Relaxed point defects in AgMg2Li2In3S8 (P-4)

Each is one defect in a periodic cell, named by the atoms that it adds and removes. Nearby atoms may have rearranged, and its site needn't be the most stable one. Unless it was free, the lattice is the bulk crystal's, which may come from another functional.

One interstitial In atom (Ag4In13Li8Mg8S32, charge +1), loosely relaxed in r2SCAN:
65
Lattice="-11.5004 0 0 0 -11.5004 0 -5.7502 -5.7502 11.249" pbc="T T T"
In -2.864 -8.511 0.036
In -2.948 -3.016 0.007
Ag -5.706 -11.501 0.085
In -8.577 -2.876 0.066
In -1.274 -10.85 1.297
S -9.843 -9.963 1.479
S -4.264 -10.005 1.531
S -7.183 -7.131 1.508
S -1.447 -7.077 1.493
S -4.326 -4.4 1.516
S -9.976 -4.328 1.502
S -7.184 -1.458 1.522
S -1.726 -1.781 1.782
Li -8.577 -11.536 2.901
In -5.771 -8.586 2.909
In -11.456 -8.529 2.857
Li -8.593 -5.753 2.903
Li -2.874 -5.744 2.936
In -5.762 -2.946 2.902
In -11.435 -3.015 2.978
Li -3.152 -11.52 3.232
S -10.052 -12.942 4.275
S -7.185 -10.082 4.272
S -12.89 -10.043 4.315
S -10 -7.175 4.286
S -4.297 -7.176 4.304
S -7.195 -4.369 4.319
S -4.42 -13.041 4.435
S -12.911 -4.419 4.367
Mg -8.613 -14.393 5.665
Mg -11.47 -11.512 5.67
Mg -5.799 -11.49 5.691
Mg -8.602 -8.654 5.662
Mg -14.373 -8.616 5.678
Mg -11.451 -5.816 5.69
Mg -5.727 -5.764 5.682
Mg -14.335 -2.924 5.695
S -12.898 -12.94 7.023
S -7.2 -12.93 7.028
S -10.069 -10.059 7.036
S -4.328 -10.066 7.012
S -12.852 -7.263 7.037
S -7.144 -7.229 7.032
S -10.063 -4.34 7.023
S -4.275 -4.364 7.067
Li -5.673 -14.302 8.307
Li -11.46 -14.39 8.384
In -14.354 -11.483 8.398
In -8.626 -11.499 8.422
Li -5.739 -8.648 8.415
In -14.252 -5.783 8.398
In -8.612 -5.795 8.384
Li -11.446 -8.638 8.459
S -7.225 -15.644 9.625
S -12.846 -15.791 9.793
S -15.746 -12.992 9.782
S -10.066 -12.974 9.791
S -12.951 -9.995 9.788
S -7.182 -10.037 9.804
S -15.728 -7.273 9.766
S -10.014 -7.222 9.849
Ag -16.613 -16.647 10.568
In -14.204 -14.294 11.213
Ag -17.169 -11.488 11.217
Ag -11.523 -11.484 11.193

One interstitial In atom (Ag4In13Li8Mg8S32, charge +2, atomic moments summing to 0.7 μB), loosely relaxed in r2SCAN:
65
Lattice="-11.5004 0 0 0 -11.5004 0 -5.7502 -5.7502 11.249" pbc="T T T"
Ag -5.823 -5.693 0.032
Ag -5.696 -11.496 0.088
In -8.563 -2.879 0.062
In -1.323 -10.795 1.332
S -9.949 -9.97 1.529
S -4.15 -10.033 1.485
S -7.168 -7.232 1.504
S -1.449 -7.085 1.469
S -4.293 -4.373 1.529
S -9.992 -4.315 1.483
S -7.182 -1.448 1.516
S -1.715 -1.676 1.758
Li -8.572 -11.541 2.902
In -5.718 -8.638 2.919
In -11.413 -8.405 2.901
Li -8.552 -5.74 2.852
Li -2.855 -5.73 2.934
In -5.777 -2.944 2.901
In -11.409 -2.979 2.974
Li -3.181 -11.596 3.246
S -12.862 -10.067 4.176
S -10.017 -12.939 4.277
S -7.157 -10.107 4.272
S -4.27 -7.188 4.279
S -9.953 -7.1 4.307
S -12.899 -4.382 4.343
S -7.191 -4.385 4.31
S -4.443 -13.069 4.458
Mg -11.456 -11.518 5.638
Mg -14.356 -8.641 5.639
Mg -8.56 -8.635 5.646
Mg -5.804 -11.524 5.731
Mg -11.441 -5.76 5.703
Mg -5.71 -5.771 5.669
Mg -14.342 -2.93 5.713
Mg -8.589 -2.901 5.671
S -12.897 -12.926 7.004
S -4.304 -10.075 6.994
S -10.066 -10.035 6.978
S -12.839 -7.271 6.989
S -7.127 -7.213 7.047
S -7.197 -12.965 7.091
S -4.282 -4.373 7.081
S -10.044 -4.313 7.062
Li -11.497 -14.386 8.387
Li -5.694 -14.365 8.394
In -14.353 -11.494 8.404
In -8.643 -11.464 8.391
Li -11.46 -8.658 8.425
Li -5.729 -8.668 8.399
In -14.249 -5.814 8.369
In -8.633 -5.821 8.394
S -15.718 -7.295 9.746
S -12.866 -15.823 9.799
S -7.274 -15.726 9.818
S -15.754 -13.001 9.796
S -10.145 -12.891 9.76
S -12.949 -10.001 9.786
S -7.199 -10.021 9.799
S -10.056 -7.236 9.83
Ag -16.623 -16.758 10.662
In -14.242 -14.343 11.205
In -8.7 -14.133 11.232
Ag -17.18 -11.469 11.191
In -8.719 -8.739 11.235

S in place of one Li atom (Ag4In12Li7Mg8S33, charge +1), loosely relaxed in r2SCAN:
64
Lattice="-11.5004 0 0 0 -11.5004 0 -5.7502 -5.7502 11.249" pbc="T T T"
In -8.625 -8.602 0.027
In -2.843 -8.582 0.006
Ag -11.495 -5.733 0.021
In -2.845 -2.839 -0.001
Ag -0.044 -11.474 0.073
In -8.681 -2.691 0.152
S -7.217 -7.105 1.399
S -4.272 -4.284 1.442
S -9.991 -10.043 1.491
S -4.228 -10.01 1.474
S -1.457 -7.166 1.492
S -9.96 -4.314 1.468
S -1.442 -1.487 1.527
S -7.157 -1.363 1.497
In -11.487 -8.616 2.848
In -5.747 -8.569 2.776
Li -8.625 -11.485 2.911
Li -2.853 -11.51 2.85
Li -8.596 -5.749 2.898
Li -2.872 -5.733 2.85
In -11.48 -2.935 2.888
In -5.727 -2.88 2.86
S -12.91 -10.092 4.234
S -7.157 -10.023 4.194
S -4.319 -7.149 4.215
S -10.052 -12.965 4.262
S -4.283 -12.932 4.252
S -10.048 -7.184 4.277
S -12.906 -4.403 4.305
S -7.17 -4.316 4.26
Mg -2.987 -8.738 5.497
Mg -11.476 -11.505 5.617
Mg -5.789 -11.519 5.556
Mg -8.534 -8.581 5.621
Mg -5.734 -5.743 5.621
Mg -14.332 -2.884 5.603
Mg -11.427 -5.783 5.682
Mg -8.623 -2.897 5.655
S -9.907 -10.152 6.893
S -7.137 -12.961 6.984
S -12.9 -12.948 7.001
S -4.393 -10.084 6.961
S -13.159 -7.23 7.012
S -7.12 -7.154 7.021
S -4.292 -4.305 6.988
S -10.055 -4.338 7.051
S -12.19 -8.979 7.999
In -14.513 -11.618 8.279
Li -11.468 -14.38 8.408
Li -5.742 -14.382 8.366
In -8.531 -11.514 8.423
Li -5.762 -8.641 8.382
In -8.563 -5.741 8.47
In -14.486 -5.631 8.569
S -13.121 -9.959 9.672
S -12.92 -15.76 9.835
S -7.143 -15.721 9.809
S -15.837 -13.003 9.8
S -10.031 -12.949 9.773
S -7.156 -10.008 9.803
S -15.853 -7.226 9.82
S -9.984 -7.221 9.782
Ag -11.366 -17.234 11.22
Ag -11.491 -11.415 11.169

S in place of one Li atom (Ag4In12Li7Mg8S33, charge +3), loosely relaxed in r2SCAN:
64
Lattice="-11.5004 0 0 0 -11.5004 0 -5.7502 -5.7502 11.249" pbc="T T T"
Ag -5.732 -11.359 0.038
In -2.846 -8.684 0.064
Ag -5.652 -5.777 0.065
In -2.854 -2.825 0.104
In -8.754 -2.583 0.205
S -9.994 -10.058 1.442
S -7.25 -7.153 1.414
S -1.463 -7.183 1.44
S -9.981 -4.288 1.423
S -4.272 -10.061 1.542
S -4.292 -4.265 1.489
S -1.404 -1.394 1.475
S -7.164 -1.347 1.522
In -11.478 -8.621 2.802
In -5.819 -8.592 2.846
Li -2.89 -5.786 2.834
Li -2.861 -11.534 2.884
Li -8.634 -11.445 2.899
Li -8.608 -5.738 2.859
In -11.488 -2.882 2.853
In -5.769 -2.878 2.919
S -10.039 -12.917 4.243
S -12.936 -10.053 4.209
S -10.06 -7.17 4.222
S -4.369 -7.15 4.218
S -12.936 -4.361 4.183
S -4.321 -12.914 4.272
S -7.238 -10.038 4.295
S -7.221 -4.321 4.27
Mg -11.634 -11.61 5.485
Mg -2.928 -8.628 5.51
Mg -2.906 -2.958 5.547
Mg -8.636 -14.371 5.648
Mg -5.762 -11.467 5.61
Mg -8.616 -8.518 5.606
Mg -5.789 -5.757 5.634
Mg -11.458 -5.712 5.565
S -12.894 -13.071 6.929
S -13.016 -7.117 6.856
S -7.19 -12.893 7.008
S -4.291 -10.05 6.984
S -7.184 -7.207 7.049
S -10.078 -4.319 7
S -4.362 -4.302 6.989
S -10.217 -10.167 7.127
In -14.44 -11.684 8.166
Li -11.478 -14.434 8.385
Li -5.74 -14.355 8.415
S -11.5 -8.985 8.384
Li -5.747 -8.669 8.374
In -14.386 -5.689 8.373
In -8.603 -5.709 8.389
In -8.515 -11.646 8.624
S -12.669 -10.131 9.58
S -15.764 -7.267 9.705
S -12.954 -15.759 9.763
S -7.18 -15.78 9.804
S -10.072 -13.066 9.83
S -15.783 -12.891 9.796
S -7.244 -9.943 9.794
S -10.043 -7.098 9.93
In -14.383 -14.369 11.223
Ag -5.798 -11.43 11.234
Ag -17.179 -5.754 11.192

S in place of one Li atom (Ag4In12Li7Mg8S33, charge -1), loosely relaxed in r2SCAN:
64
Lattice="-11.5004 0 0 0 -11.5004 0 -5.7502 -5.7502 11.249" pbc="T T T"
In -2.824 -8.669 0.042
Ag -5.829 -5.719 0.016
Ag -11.512 -11.507 0.086
In -8.652 -8.61 0.052
S -10.071 -4.281 1.413
S -4.202 -10.117 1.489
S -10.041 -10.024 1.546
S -7.239 -7.192 1.523
S -1.488 -7.194 1.504
S -4.305 -4.257 1.476
S -7.284 -1.393 1.484
S -1.533 -1.448 1.51
In -5.625 -8.597 2.78
Li -8.628 -5.625 2.793
In -11.549 -2.919 2.845
In -5.786 -2.818 2.835
In -11.504 -8.589 2.929
Li -2.901 -5.728 2.852
Li -8.675 -11.482 2.957
Li -2.865 -11.507 2.97
S -7.08 -10.004 4.154
S -10.115 -6.957 4.175
S -10.153 -12.985 4.263
S -4.4 -12.888 4.307
S -12.936 -10.037 4.329
S -4.293 -7.14 4.274
S -13.011 -4.325 4.264
S -7.2 -4.283 4.259
Mg -8.406 -8.234 5.323
Mg -2.936 -14.359 5.623
Mg -5.712 -5.663 5.623
Mg -8.662 -14.355 5.654
Mg -11.525 -11.498 5.72
Mg -5.851 -11.46 5.704
Mg -14.373 -8.583 5.711
Mg -11.575 -5.703 5.693
S -9.389 -10.233 6.103
S -12.993 -12.988 7.015
S -4.347 -10.062 7.032
S -7.126 -7.07 7.007
S -10.101 -4.281 7.035
S -4.347 -4.258 7.039
S -7.253 -12.936 7.092
S -12.951 -7.143 7.053
S -10.775 -10.152 7.751
Li -11.546 -14.381 8.445
Li -5.771 -14.339 8.423
In -14.374 -11.497 8.443
Li -5.785 -8.62 8.392
In -14.391 -5.73 8.413
In -8.651 -5.714 8.448
In -8.78 -11.514 8.514
S -10.089 -7.213 9.728
S -12.986 -15.763 9.846
S -7.154 -15.772 9.806
S -15.823 -12.973 9.826
S -12.988 -10 9.805
S -7.287 -9.993 9.772
S -15.851 -7.194 9.795
S -10.107 -13.073 9.925
Ag -5.838 -11.483 11.207
In -14.395 -8.59 11.232
In -8.7 -8.549 11.227
Ag -11.47 -5.766 11.235

S in place of one Li atom (Ag4In12Li7Mg8S33, charge +2, atomic moments summing to 0.7 μB), loosely relaxed in r2SCAN:
64
Lattice="-11.5004 0 0 0 -11.5004 0 -5.7502 -5.7502 11.249" pbc="T T T"
In -8.63 -8.579 0.05
Ag -0.023 -5.708 0.025
In -2.836 -2.89 0.014
Ag -5.67 -11.495 0.065
Ag -11.542 -11.448 0.09
In -8.734 -2.661 0.208
S -4.198 -10.029 1.435
S -7.187 -7.098 1.396
S -4.317 -4.291 1.411
S -9.998 -10.033 1.495
S -1.477 -7.178 1.459
S -9.976 -4.337 1.48
S -1.44 -1.5 1.504
S -7.196 -1.35 1.557
In -11.508 -8.612 2.842
In -5.727 -8.577 2.763
Li -2.894 -5.734 2.812
Li -8.662 -11.466 2.941
Li -2.828 -11.533 2.854
Li -8.579 -5.758 2.895
In -11.502 -2.956 2.896
In -5.722 -2.882 2.878
S -4.262 -12.94 4.248
S -12.912 -10.09 4.246
S -7.128 -10.036 4.167
S -4.291 -7.163 4.207
S -10.066 -12.981 4.251
S -10.05 -7.186 4.253
S -12.93 -4.431 4.293
S -7.159 -4.33 4.262
Mg -5.774 -11.527 5.546
Mg -2.989 -8.751 5.504
Mg -11.461 -11.512 5.606
Mg -8.521 -8.595 5.566
Mg -11.419 -5.786 5.649
Mg -5.716 -5.759 5.61
Mg -14.32 -2.895 5.606
Mg -8.617 -2.901 5.633
S -9.874 -10.153 6.855
S -7.117 -12.984 6.966
S -12.89 -12.943 7
S -4.395 -10.084 6.97
S -7.121 -7.18 6.998
S -10.076 -4.331 7.029
S -4.272 -4.328 6.987
S -13.123 -7.284 7.108
S -12.102 -8.833 8.226
In -14.521 -11.636 8.259
Li -11.478 -14.378 8.408
Li -5.717 -14.39 8.357
In -8.526 -11.534 8.376
Li -5.759 -8.638 8.388
In -8.542 -5.72 8.376
In -14.497 -5.614 8.613
S -10.037 -12.942 9.744
S -13.157 -9.912 9.698
S -7.142 -15.754 9.779
S -15.836 -12.985 9.81
S -7.177 -10.009 9.775
S -15.871 -7.22 9.836
S -12.921 -15.743 9.858
S -9.981 -7.104 9.87
Ag -11.53 -11.404 11.097
In -8.585 -14.33 11.188

S in place of one Li atom (Ag4In12Li7Mg8S33, charge -2, atomic moments summing to 0.6 μB), loosely relaxed in r2SCAN:
64
Lattice="-11.5004 0 0 0 -11.5004 0 -5.7502 -5.7502 11.249" pbc="T T T"
Ag -5.802 -11.464 0.018
Ag -0.033 -11.468 0.012
In -8.634 -8.572 0.01
In -2.945 -2.708 0.011
In -2.967 -8.667 0.085
S -10.041 -9.999 1.475
S -1.542 -7.195 1.515
S -7.243 -7.128 1.461
S -10.082 -4.295 1.469
S -4.291 -4.22 1.48
S -7.315 -1.422 1.488
S -1.531 -1.341 1.538
S -4.333 -10.085 1.569
Li -8.658 -5.71 2.829
In -11.556 -2.841 2.825
Li -8.677 -11.466 2.891
Li -2.915 -11.473 2.93
In -11.528 -8.587 2.881
In -5.806 -8.574 2.862
Li -2.925 -5.702 2.877
In -5.802 -2.831 2.853
S -10.151 -12.9 4.233
S -12.979 -10.061 4.233
S -7.239 -9.999 4.249
S -10.065 -7.107 4.207
S -7.234 -4.317 4.219
S -4.349 -12.894 4.252
S -4.358 -7.134 4.266
S -12.978 -4.287 4.256
Mg -8.667 -14.327 5.61
Mg -2.905 -14.328 5.641
Mg -5.828 -11.476 5.629
Mg -2.886 -8.592 5.629
Mg -11.528 -5.733 5.617
Mg -5.803 -5.704 5.636
Mg -11.475 -11.371 5.714
Mg -8.768 -8.633 5.718
S -6.959 -13.189 6.892
S -9.176 -10.972 6.875
S -12.957 -12.868 6.994
S -4.373 -10.03 6.983
S -12.942 -7.161 6.959
S -7.251 -7.133 6.983
S -10.111 -4.278 6.988
S -4.303 -4.332 6.997
S -10.659 -9.467 7.08
Li -5.678 -14.47 8.434
Li -11.527 -14.329 8.379
In -14.39 -11.426 8.429
Li -5.761 -8.523 8.351
In -14.333 -5.768 8.397
In -8.712 -5.745 8.446
In -8.054 -11.963 8.955
S -12.991 -9.909 9.744
S -7.266 -15.757 9.817
S -12.974 -15.721 9.784
S -15.82 -12.943 9.795
S -15.825 -7.168 9.792
S -10.17 -7.175 9.787
S -10.188 -13.051 9.934
S -7.13 -9.726 9.895
Ag -5.876 -11.491 11.217
Ag -11.564 -11.349 11.203
In -14.431 -8.632 11.241

S in place of one Ag atom (Ag3In12Li8Mg8S33, charge +3), loosely relaxed in r2SCAN:
64
Lattice="-11.5004 0 0 0 -11.5004 0 -5.7502 -5.7502 11.249" pbc="T T T"
In -2.927 -2.978 0.039
Ag -5.745 -0.018 0.003
In -2.949 -8.507 0.194
In -8.586 -2.944 0.208
S -10.114 -10.034 1.134
S -4.268 -10.088 1.475
S -7.256 -7.22 1.454
S -1.418 -7.113 1.458
S -4.344 -4.381 1.464
S -10.087 -4.332 1.505
S -7.206 -1.415 1.493
S -1.598 -1.562 1.551
Li -8.645 -11.586 2.872
Li -2.917 -11.527 2.898
In -5.773 -8.659 2.851
In -11.635 -8.588 2.921
Li -8.648 -5.772 2.863
Li -2.882 -5.715 2.897
In -11.543 -2.904 2.92
In -5.733 -2.891 2.875
S -7.239 -10.116 4.195
S -10.064 -7.25 4.228
S -4.321 -7.191 4.197
S -7.209 -4.341 4.216
S -10.075 -12.942 4.258
S -4.336 -12.916 4.265
S -12.962 -10.114 4.257
S -12.931 -4.364 4.331
Mg -5.752 -5.759 5.545
Mg -14.361 -14.326 5.607
Mg -11.483 -11.509 5.646
Mg -5.783 -11.495 5.624
Mg -8.628 -8.701 5.621
Mg -2.918 -8.62 5.603
Mg -8.598 -2.889 5.61
Mg -11.46 -5.786 5.66
S -4.37 -4.273 6.931
S -7.181 -12.956 7.015
S -12.918 -12.918 7.027
S -10.097 -10.061 7.039
S -4.377 -10.003 7.005
S -7.107 -7.253 6.951
S -12.96 -7.205 7.024
S -9.967 -4.372 7.055
In -14.295 -5.566 8.236
Li -11.431 -14.38 8.34
Li -5.651 -14.293 8.3
In -14.393 -11.44 8.331
In -8.622 -5.968 8.335
In -8.605 -11.488 8.386
Li -11.501 -8.609 8.428
Li -5.803 -8.638 8.417
S -12.85 -15.783 9.734
S -15.808 -12.931 9.718
S -9.994 -13.033 9.784
S -7.211 -10.009 9.783
S -13.038 -9.935 9.793
S -10.039 -7.242 9.835
S -6.883 -15.919 9.953
S -15.882 -6.865 9.958
In -14.211 -14.223 11.013
Ag -11.555 -11.52 11.143
S -17.15 -17.091 11.183
Ag -5.72 -11.454 11.156

S in place of one Ag atom (Ag3In12Li8Mg8S33, charge +1), loosely relaxed in r2SCAN:
64
Lattice="-11.5004 0 0 0 -11.5004 0 -5.7502 -5.7502 11.249" pbc="T T T"
In -2.886 -2.866 0.044
Ag -5.723 -0.045 0.023
In -8.586 -2.974 0.262
S -9.771 -10.104 1.377
S -1.47 -7.293 1.388
S -1.454 -1.433 1.405
S -4.29 -10.066 1.491
S -7.198 -7.136 1.481
S -4.271 -4.331 1.488
S -7.163 -1.47 1.549
S -10.096 -4.365 1.556
Li -2.883 -11.588 2.815
In -11.581 -8.719 2.809
In -5.752 -8.624 2.849
Li -2.867 -5.816 2.824
Li -8.636 -5.78 2.909
In -11.622 -2.866 2.859
In -5.691 -2.921 2.931
Li -8.562 -11.655 2.983
S -12.963 -10.153 4.231
S -7.211 -10.075 4.231
S -10.092 -7.298 4.167
S -10.112 -12.975 4.263
S -4.316 -12.901 4.302
S -4.316 -7.183 4.253
S -13.011 -4.364 4.252
S -7.186 -4.351 4.284
Mg -11.532 -5.824 5.524
Mg -2.89 -14.373 5.64
Mg -11.506 -11.529 5.64
Mg -5.778 -11.467 5.648
Mg -8.644 -8.666 5.633
Mg -2.898 -8.655 5.597
Mg -5.755 -5.782 5.647
Mg -8.643 -2.904 5.636
S -10.147 -4.379 6.907
S -12.971 -12.91 7.023
S -7.202 -12.924 6.99
S -10.109 -10.072 7.002
S -4.385 -9.983 7.042
S -12.933 -7.228 6.979
S -7.219 -7.2 6.998
S -4.332 -4.322 7.021
Li -11.438 -14.335 8.303
In -14.219 -5.625 8.321
Li -5.798 -14.394 8.392
In -14.446 -11.47 8.389
In -8.639 -11.491 8.408
Li -11.525 -8.655 8.396
In -8.749 -5.805 8.369
Li -5.844 -8.556 8.466
S -7.374 -15.739 9.654
S -12.789 -15.737 9.758
S -15.815 -12.993 9.778
S -10.123 -12.921 9.781
S -7.22 -10.017 9.801
S -13.081 -9.93 9.786
S -10.109 -7.297 9.784
S -15.633 -6.934 10.049
S -16.557 -16.751 10.942
In -14.186 -14.241 11.116
In -8.735 -14.404 11.194
Ag -5.775 -11.498 11.219
Ag -11.555 -11.371 11.203

S in place of one Ag atom (Ag3In12Li8Mg8S33, charge +2, atomic moments summing to 0.7 μB), loosely relaxed in r2SCAN:
64
Lattice="-11.5004 0 0 0 -11.5004 0 -5.7502 -5.7502 11.249" pbc="T T T"
Ag -5.746 -11.511 0.039
In -2.874 -2.958 0.045
In -8.593 -2.926 0.058
In -3.017 -8.436 0.174
S -10.337 -9.825 1.105
S -4.252 -10.069 1.495
S -7.285 -7.281 1.458
S -1.511 -7.023 1.481
S -9.987 -4.359 1.5
S -4.319 -4.367 1.464
S -1.508 -1.555 1.532
S -7.201 -1.469 1.478
Li -8.593 -11.654 2.895
Li -2.886 -11.581 2.881
In -5.777 -8.676 2.87
In -11.705 -8.484 2.948
Li -8.615 -5.787 2.871
Li -2.921 -5.68 2.947
In -11.481 -2.949 2.872
In -5.744 -2.913 2.873
S -12.963 -10.109 4.236
S -7.246 -10.124 4.218
S -10.054 -7.224 4.239
S -4.334 -7.2 4.225
S -10.065 -12.958 4.255
S -4.319 -12.966 4.279
S -12.896 -4.368 4.318
S -7.189 -4.369 4.251
Mg -11.478 -11.511 5.617
Mg -5.769 -11.521 5.609
Mg -8.619 -8.67 5.641
Mg -2.893 -8.629 5.609
Mg -5.735 -5.764 5.613
Mg -14.353 -2.898 5.644
Mg -8.595 -2.894 5.606
Mg -11.449 -5.777 5.676
S -7.186 -12.952 7.006
S -12.902 -12.937 6.992
S -10.089 -10.064 7.009
S -4.356 -10.041 6.959
S -12.896 -7.244 6.991
S -7.12 -7.23 7.01
S -4.308 -4.359 7.009
S -9.978 -4.344 7.052
Li -11.487 -14.421 8.344
Li -5.604 -14.268 8.257
In -14.33 -11.415 8.308
In -8.63 -11.497 8.387
Li -5.734 -8.673 8.428
Li -11.452 -8.608 8.422
In -8.598 -5.867 8.385
In -14.362 -5.823 8.371
S -12.894 -15.847 9.736
S -15.784 -12.878 9.688
S -10.088 -12.999 9.753
S -12.918 -10.008 9.782
S -7.214 -10.042 9.776
S -15.762 -7.287 9.808
S -7.119 -15.553 9.871
S -10 -7.213 9.854
In -14.239 -14.248 10.966
S -5.891 -16.672 11.187
Ag -11.564 -11.556 11.238
Ag -17.2 -11.451 11.199

S in place of one Mg atom (Ag4In12Li8Mg7S33, charge +2), loosely relaxed in r2SCAN:
64
Lattice="-11.5004 0 0 0 -11.5004 0 -5.7502 -5.7502 11.249" pbc="T T T"
Ag -5.734 -11.501 0.015
Ag -5.754 -5.746 0.024
Ag -11.517 -5.751 0.095
S -9.975 -10.109 1.355
S -1.521 -1.397 1.354
S -4.225 -10.072 1.494
S -1.476 -7.275 1.539
S -7.23 -7.21 1.469
S -4.259 -4.298 1.47
S -10.019 -4.248 1.52
S -7.254 -1.435 1.474
In -11.266 -8.571 2.707
In -11.714 -2.941 2.695
Li -2.936 -11.642 2.804
Li -8.541 -11.378 2.787
In -5.736 -8.635 2.825
In -5.758 -2.876 2.821
Li -2.896 -5.777 2.869
Li -8.59 -5.731 2.858
S -4.333 -12.929 4.24
S -10.264 -12.759 4.219
S -7.176 -10.068 4.241
S -10.028 -7.158 4.249
S -12.973 -4.326 4.248
S -7.207 -4.289 4.25
S -12.639 -10.292 4.305
S -4.293 -7.216 4.257
S -11.443 -11.524 5.501
Mg -5.756 -11.502 5.605
Mg -8.536 -8.569 5.598
Mg -5.752 -5.75 5.604
Mg -11.505 -5.744 5.595
Mg -2.963 -2.915 5.605
Mg -8.603 -14.382 5.683
Mg -14.417 -8.606 5.722
S -7.193 -12.907 6.984
S -4.331 -10.087 6.99
S -9.996 -9.948 7.031
S -12.913 -7.186 6.968
S -7.151 -7.165 7.012
S -10.099 -4.298 6.961
S -4.359 -4.327 7.007
S -13.04 -13.032 7.051
Li -11.451 -14.386 8.402
Li -5.749 -14.353 8.381
In -14.412 -11.48 8.447
In -8.604 -11.506 8.442
Li -11.582 -8.609 8.402
Li -5.762 -8.639 8.382
In -14.377 -5.746 8.377
In -8.638 -5.735 8.37
S -12.91 -15.791 9.745
S -7.218 -15.744 9.735
S -15.797 -7.247 9.734
S -10.097 -7.224 9.723
S -15.827 -12.955 9.828
S -10.056 -12.964 9.802
S -12.952 -10.028 9.803
S -7.178 -10.032 9.815
Ag -5.759 -5.743 11.109
In -14.311 -14.371 11.185
In -8.627 -14.396 11.231
In -14.384 -8.597 11.227
In -8.691 -8.629 11.183

S in place of one Mg atom (Ag4In12Li8Mg7S33, charge -2), loosely relaxed in r2SCAN:
64
Lattice="-11.5004 0 0 0 -11.5004 0 -5.7502 -5.7502 11.249" pbc="T T T"
In -2.87 -8.656 0.029
Ag -11.508 -11.448 0.052
In -8.622 -8.638 0.078
Ag -0.067 -5.81 0.099
S -7.078 -7.269 1.42
S -9.993 -4.238 1.384
S -4.251 -10.113 1.46
S -1.484 -7.306 1.546
S -4.237 -4.302 1.479
S -1.451 -1.508 1.47
S -7.209 -1.435 1.478
S -9.996 -10.069 1.551
Li -8.264 -5.551 2.596
Li -2.867 -11.554 2.817
In -5.689 -2.833 2.85
In -5.748 -8.759 2.933
Li -2.845 -5.793 2.889
In -11.503 -2.96 2.886
Li -8.577 -11.504 2.954
In -11.446 -8.693 3.036
S -10.18 -6.432 3.53
S -10.089 -12.981 4.277
S -4.261 -12.915 4.267
S -13.036 -10.189 4.279
S -7.144 -10.153 4.274
S -4.294 -7.214 4.257
S -12.967 -4.343 4.322
S -7.1 -4.286 4.254
S -10.061 -8.006 5.062
Mg -5.756 -11.51 5.623
Mg -11.418 -5.888 5.59
Mg -8.628 -2.924 5.636
Mg -14.382 -14.384 5.652
Mg -11.538 -11.552 5.674
Mg -2.895 -8.672 5.655
Mg -5.746 -5.806 5.652
S -7.171 -12.974 7.002
S -12.989 -7.177 7.017
S -7.083 -7.209 7.016
S -10.06 -4.383 7
S -4.361 -4.281 7.001
S -12.939 -13.007 7.067
S -10.205 -10.156 7.064
S -4.319 -10.113 7.059
In -8.67 -11.492 8.336
In -8.519 -5.828 8.335
Li -11.469 -14.456 8.418
Li -5.76 -14.368 8.436
Li -11.48 -8.624 8.358
Li -5.782 -8.637 8.392
In -14.428 -5.73 8.387
In -14.358 -11.528 8.453
S -12.991 -15.793 9.803
S -7.195 -15.776 9.794
S -10.021 -13.033 9.775
S -7.191 -10.095 9.793
S -12.94 -10.005 9.803
S -15.842 -7.194 9.792
S -10.016 -7.24 9.771
S -15.793 -12.989 9.854
Ag -11.426 -11.487 11.195
In -8.6 -8.651 11.214
In -14.359 -8.543 11.207
Ag -11.481 -5.766 11.203

S in place of one Mg atom (Ag4In12Li8Mg7S33, charge +1, atomic moments summing to 0.7 μB), relaxed in r2SCAN:
64
Lattice="-11.5004 0 0 0 -11.5004 0 -5.7502 -5.7502 11.249" pbc="T T T"
In -2.875 -8.635 0
Ag -5.752 -5.743 0.003
Ag -5.747 -11.489 0.065
Ag -11.515 -5.757 0.101
S -1.527 -1.43 1.35
S -9.97 -10.076 1.355
S -4.232 -10.056 1.516
S -7.23 -7.206 1.462
S -1.495 -7.241 1.54
S -10.003 -4.285 1.526
S -4.258 -4.297 1.463
S -7.249 -1.457 1.49
In -11.302 -8.56 2.714
In -11.705 -2.971 2.692
Li -2.95 -11.659 2.786
Li -8.524 -11.362 2.762
In -5.756 -8.626 2.844
In -5.742 -2.884 2.837
Li -8.589 -5.755 2.881
Li -2.906 -5.765 2.884
S -10.214 -12.784 4.01
S -12.712 -10.277 4.091
S -4.325 -12.939 4.263
S -7.19 -10.061 4.265
S -10.028 -7.176 4.268
S -4.292 -7.221 4.27
S -12.983 -4.326 4.265
S -7.204 -4.292 4.259
S -11.39 -11.479 5.199
Mg -8.634 -14.347 5.64
Mg -5.758 -11.502 5.617
Mg -11.504 -5.749 5.601
Mg -5.747 -5.75 5.617
Mg -2.913 -14.377 5.675
Mg -14.376 -8.657 5.679
Mg -8.585 -8.611 5.68
S -7.219 -12.903 6.981
S -4.311 -10.092 6.989
S -12.916 -7.202 6.965
S -7.149 -7.157 7.019
S -10.095 -4.286 6.954
S -4.353 -4.331 7.014
S -13.01 -13.054 7.133
S -9.998 -9.896 7.171
Li -11.468 -14.384 8.422
Li -5.764 -14.352 8.375
In -14.386 -11.522 8.436
In -8.625 -11.472 8.444
Li -11.565 -8.596 8.443
Li -5.748 -8.642 8.381
In -14.376 -5.76 8.382
In -8.637 -5.725 8.373
S -12.914 -15.814 9.766
S -7.215 -15.744 9.754
S -15.852 -12.959 9.825
S -10.043 -12.974 9.812
S -12.969 -10.024 9.81
S -7.151 -10.033 9.826
S -15.798 -7.247 9.756
S -10.098 -7.176 9.76
Ag -5.756 -5.741 11.147
In -14.323 -14.358 11.166
In -14.389 -8.615 11.244
In -8.688 -8.635 11.158
